Relaxed structures from a DFT study of one Ru atom on free-standing monolayer 1H-MoSe2 with O in place of one Se of the upper face

They can include metastable forms and reference structures, such as a clean host or a free molecule. Learned potentials proposed many of the starting structures, and made any amorphous part.

A slab (Mo27ORuSe53, net moment 2 μB), relaxed in r2SCAN+rVV10:
82
Lattice="14.8664 8.5831 0 -14.8664 8.5831 0 0 0 17" pbc="T T F"
Se -14.827 8.567 6.62
Se -1.544 3.3 6.664
Se 11.241 8.28 6.664
Se -4.944 2.861 6.847
Se -11.52 8.598 6.844
Se 1.665 14.27 6.844
Se 1.67 2.873 6.929
Se 4.965 2.874 6.941
Se -9.889 5.715 6.869
Se -6.592 5.744 6.876
Se -3.3 5.834 6.883
Se 8.17 8.533 6.883
Se -8.238 8.597 6.908
Se -4.943 8.628 6.936
Se 4.928 8.559 6.936
Se -0.001 11.439 6.941
Se 3.308 11.428 6.908
Se 6.601 11.429 6.876
Se -1.648 14.292 6.929
Se 3.31 5.718 6.964
Se 6.591 5.7 6.951
Se 0.062 5.795 6.967
Se -1.636 8.618 6.951
Se 1.659 8.595 6.956
Se -6.609 11.441 6.956
Se -3.291 11.45 6.964
Se -4.982 14.224 6.967
Ru -1.972 1.145 7.452
Mo -6.6 3.817 8.505
Mo -3.261 3.888 8.468
Mo -11.559 6.679 8.502
Mo -8.25 6.675 8.541
Mo -13.198 9.478 8.471
Mo 9.874 9.473 8.468
Mo 4.966 12.4 8.541
Mo 0.065 15.283 8.471
Mo 3.31 3.796 8.61
Mo 0.036 3.854 8.601
Mo -4.958 6.703 8.561
Mo -1.642 6.712 8.596
Mo 1.684 6.706 8.633
Mo 4.956 6.665 8.616
Mo 8.238 6.658 8.596
Mo -9.904 9.524 8.563
Mo -6.61 9.535 8.599
Mo 3.309 9.549 8.599
Mo 6.588 9.535 8.561
Mo -3.289 9.551 8.616
Mo 0.014 9.551 8.617
Mo -8.26 12.388 8.617
Mo -4.96 12.363 8.633
Mo -1.628 12.411 8.61
Mo 1.672 12.407 8.563
Mo -3.315 15.217 8.601
Mo -1.394 0.811 9.467
O -14.62 8.447 9.539
Se -4.917 2.845 10.098
Se 1.641 2.764 10.214
Se -9.918 5.732 10.183
Se -6.606 5.701 10.193
Se -3.321 5.728 10.202
Se -11.593 8.562 10.183
Se -8.271 8.554 10.229
Se 8.251 8.604 10.202
Se 3.328 11.478 10.229
Se 6.632 11.463 10.193
Se -1.568 14.372 10.214
Se 1.661 14.351 10.183
Se 3.315 5.701 10.283
Se 6.607 5.716 10.275
Se 0.023 5.754 10.264
Se -4.957 8.578 10.252
Se -1.641 8.595 10.275
Se 1.673 8.615 10.283
Se 4.964 8.596 10.252
Se -9.912 11.407 10.255
Se -6.62 11.419 10.283
Se -3.274 11.454 10.283
Se 0.037 11.472 10.255
Se -4.966 14.278 10.264
Se -1.676 3.058 10.38
Se 11.385 8.514 10.38
